Relaxed surfaces of MnTiO4 (Pmn21)

Miller indices refer to the conventional cell with roughly a = 2.9 Å, b = 9.0 Å, c = 4.5 Å. A slab's termination, or an adsorbate's site, needn't be the most stable one. Unless it was free, the lattice is the bulk crystal's, which may come from another functional.

A (010) slab (4 Mn, 16 O and 4 Ti atoms), relaxed in r2SCAN+U:
24
Lattice="2.9258 0 0 0 4.4966 0 0 0 32.1128" pbc="T T F"
O 1.463 0.61 7.271
Ti 0 0.125 8.27
O 1.463 3.483 9.059
O 0 1.396 9.632
Mn 1.463 2.305 10.47
O 0 3.167 11.298
O 1.463 0.906 11.794
Mn 0 0.043 12.63
O 1.463 3.661 13.475
O 0 1.345 13.996
Ti 1.463 2.285 14.874
O 0 3.157 15.764
O 1.463 0.909 16.349
Ti 0 0.037 17.239
O 1.463 3.593 18.117
O 0 1.413 18.638
Mn 1.463 2.291 19.483
O 0 3.154 20.319
O 1.463 0.919 20.814
Mn 0 0.056 21.643
O 1.463 3.645 22.481
O 0 1.235 23.053
Ti 1.463 2.374 23.843
O 0 2.858 24.842

A (021) slab (16 Mn, 64 O and 16 Ti atoms), relaxed in r2SCAN+U with the first 40 atoms held:
96
Lattice="2.9258 0 0 0 25.4327 0 0 0 26.8053" pbc="T T F"
O 1.463 1.219 11.819
Mn 0 2.429 11.812
O 1.463 3.638 11.811
Ti 1.463 11.965 11.809
O 1.463 13.935 11.819
Mn 0 15.146 11.812
O 1.463 16.354 11.811
Ti 1.463 24.681 11.809
Mn 1.463 5.532 11.889
O 1.463 7.428 11.87
Ti 0 8.708 11.887
O 1.463 9.961 11.874
Mn 1.463 18.248 11.889
O 1.463 20.144 11.87
Ti 0 21.425 11.887
O 1.463 22.677 11.874
O 0 5.531 13.097
O 0 11.953 13.062
O 0 18.247 13.097
O 0 24.669 13.062
O 0 2.411 13.708
O 0 15.127 13.708
O 0 8.719 13.857
O 0 21.435 13.857
Ti 1.463 2.429 14.988
O 1.463 4.399 14.998
Mn 0 5.609 14.991
O 1.463 6.818 14.99
O 1.463 10.608 15.049
Ti 1.463 15.145 14.988
O 1.463 17.115 14.998
Mn 0 18.326 14.991
O 1.463 19.534 14.99
O 1.463 23.325 15.049
O 1.463 0.425 15.053
Mn 1.463 8.712 15.068
Ti 0 11.888 15.066
O 1.463 13.141 15.053
Mn 1.463 21.428 15.068
Ti 0 24.605 15.066
O 0 8.786 7.428
O 0 21.502 7.428
O 0 2.322 7.546
O 0 15.039 7.546
O 1.463 4.284 8.547
O 1.463 6.704 8.477
Ti 1.463 8.77 8.52
O 1.463 10.819 8.478
O 1.463 17 8.547
O 1.463 19.42 8.477
Ti 1.463 21.487 8.52
O 1.463 23.535 8.478
O 1.463 0.443 8.553
O 1.463 13.159 8.553
Mn 1.463 2.361 8.654
Mn 0 11.986 8.714
Mn 1.463 15.078 8.654
Mn 0 24.703 8.714
Ti 0 5.511 8.814
Ti 0 18.227 8.814
O 0 2.394 9.958
O 0 8.735 9.957
O 0 15.11 9.958
O 0 21.451 9.957
O 0 11.937 10.51
O 0 24.654 10.51
O 0 5.545 10.654
O 0 18.261 10.654
O 0 2.417 16.295
O 0 8.696 16.284
O 0 15.133 16.295
O 0 21.412 16.284
O 0 5.573 16.855
O 0 18.289 16.855
O 0 11.946 16.975
O 0 24.662 16.975
Ti 0 2.337 18.135
Mn 0 8.81 18.077
Ti 0 15.054 18.135
Mn 0 21.526 18.077
Ti 1.463 5.613 18.283
O 1.463 7.646 18.319
O 1.463 9.978 18.252
Mn 1.463 11.891 18.296
Ti 1.463 18.329 18.283
O 1.463 20.363 18.319
O 1.463 22.695 18.252
Mn 1.463 24.607 18.296
O 1.463 1.109 18.417
O 1.463 3.54 18.445
O 1.463 13.825 18.417
O 1.463 16.256 18.445
O 0 5.646 19.368
O 0 11.817 19.406
O 0 18.362 19.368
O 0 24.533 19.406

A (001) slab (12 Mn, 48 O and 12 Ti atoms), relaxed in r2SCAN+U with the first 28 atoms held:
72
Lattice="2.9258 0 0 0 17.9808 0 0 0 27.7361" pbc="T T F"
O 0 4.779 11.393
O 0 13.77 11.393
O 1.463 2.424 11.847
O 1.463 11.414 11.847
O 1.463 7.06 11.916
O 1.463 16.05 11.916
Ti 0 3.317 12.764
Mn 0 7.921 12.767
Ti 0 12.307 12.764
Mn 0 16.911 12.767
O 1.463 4.211 13.641
O 1.463 8.776 13.621
O 1.463 13.202 13.641
O 1.463 17.767 13.621
O 0 6.567 14.095
O 0 15.557 14.095
O 0 1.931 14.165
O 0 10.921 14.165
Mn 1.463 1.07 15.016
Ti 1.463 5.674 15.013
Mn 1.463 10.06 15.016
Ti 1.463 14.664 15.013
O 0 0.214 15.869
O 0 4.779 15.889
O 0 9.205 15.869
O 0 13.77 15.889
O 1.463 2.424 16.343
O 1.463 11.414 16.343
O 1.463 2.697 7.281
O 1.463 11.688 7.281
O 1.463 7.254 7.399
O 1.463 16.244 7.399
Ti 0 3.211 8.262
Mn 0 7.856 8.33
Ti 0 12.202 8.262
Mn 0 16.846 8.33
O 1.463 4.373 9.062
O 1.463 8.874 9.084
O 1.463 13.364 9.062
O 1.463 17.864 9.084
O 0 6.621 9.637
O 0 15.611 9.637
O 0 1.964 9.653
O 0 10.954 9.653
Mn 1.463 1.058 10.509
Ti 1.463 5.618 10.479
Mn 1.463 10.049 10.509
Ti 1.463 14.608 10.479
O 0 0.216 11.353
O 0 9.207 11.353
O 1.463 7.044 16.452
O 1.463 16.035 16.452
Ti 0 3.28 17.256
Mn 0 7.909 17.278
Ti 0 12.271 17.256
Mn 0 16.899 17.278
O 1.463 4.249 18.148
O 1.463 8.846 18.066
O 1.463 13.24 18.148
O 1.463 17.836 18.066
O 0 2.056 18.716
O 0 6.709 18.667
O 0 11.046 18.716
O 0 15.699 18.667
Mn 1.463 0.997 19.46
Ti 1.463 5.576 19.47
Mn 1.463 9.988 19.46
Ti 1.463 14.567 19.47
O 0 0.349 20.359
O 0 9.339 20.359
O 0 5.11 20.477
O 0 14.101 20.477

A (011) slab (12 Mn, 48 O and 12 Ti atoms), relaxed in r2SCAN+U with the first 32 atoms held:
72
Lattice="2.9258 0 0 0 20.1044 0 0 0 27.3295" pbc="T T F"
O 1.463 5.782 11.372
O 1.463 15.834 11.372
O 0 0.441 11.529
O 0 10.493 11.529
Ti 0 6.991 11.793
Ti 0 17.044 11.793
O 0 3.594 11.936
O 0 13.646 11.936
O 1.463 8.184 12.177
O 1.463 18.236 12.177
Ti 1.463 0.053 12.749
Ti 1.463 10.105 12.749
O 1.463 1.919 13.382
O 1.463 11.971 13.382
O 0 6.378 13.665
O 0 16.43 13.665
Mn 0 3.07 13.758
Mn 0 13.122 13.758
O 0 9.697 13.934
O 0 19.75 13.934
O 1.463 4.217 14.139
O 1.463 14.269 14.139
Mn 1.463 5.989 14.812
Mn 1.463 16.041 14.812
O 1.463 7.794 15.393
O 1.463 17.846 15.393
O 0 2.453 15.551
O 0 12.505 15.551
Ti 0 9.003 15.814
Ti 0 19.055 15.814
O 0 5.606 15.958
O 0 15.658 15.958
O 1.463 3.902 7.204
O 1.463 13.955 7.204
O 0 8.553 7.626
O 0 18.605 7.626
Ti 0 4.845 7.812
Ti 0 14.898 7.812
O 1.463 6.222 7.939
O 1.463 16.274 7.939
Ti 1.463 8.025 8.591
Ti 1.463 18.077 8.591
O 1.463 0.044 9.267
O 1.463 10.096 9.266
O 0 4.37 9.637
O 0 14.422 9.637
Mn 0 1.045 9.837
Mn 0 11.097 9.837
O 0 7.638 9.995
O 0 17.69 9.995
O 1.463 2.246 10.072
O 1.463 12.299 10.072
Mn 1.463 4.003 10.814
Mn 1.463 14.055 10.814
O 1.463 0.118 16.184
O 1.463 10.17 16.184
Ti 1.463 1.983 16.862
Ti 1.463 12.035 16.862
O 1.463 3.937 17.617
O 1.463 13.989 17.617
Mn 0 5.093 17.732
O 0 8.395 17.665
Mn 0 15.145 17.732
O 0 18.447 17.665
O 0 1.674 17.926
O 0 11.726 17.926
O 1.463 6.152 18.385
O 1.463 16.204 18.385
Mn 1.463 7.923 18.843
Mn 1.463 17.976 18.843
O 0 7.861 19.95
O 0 17.913 19.95
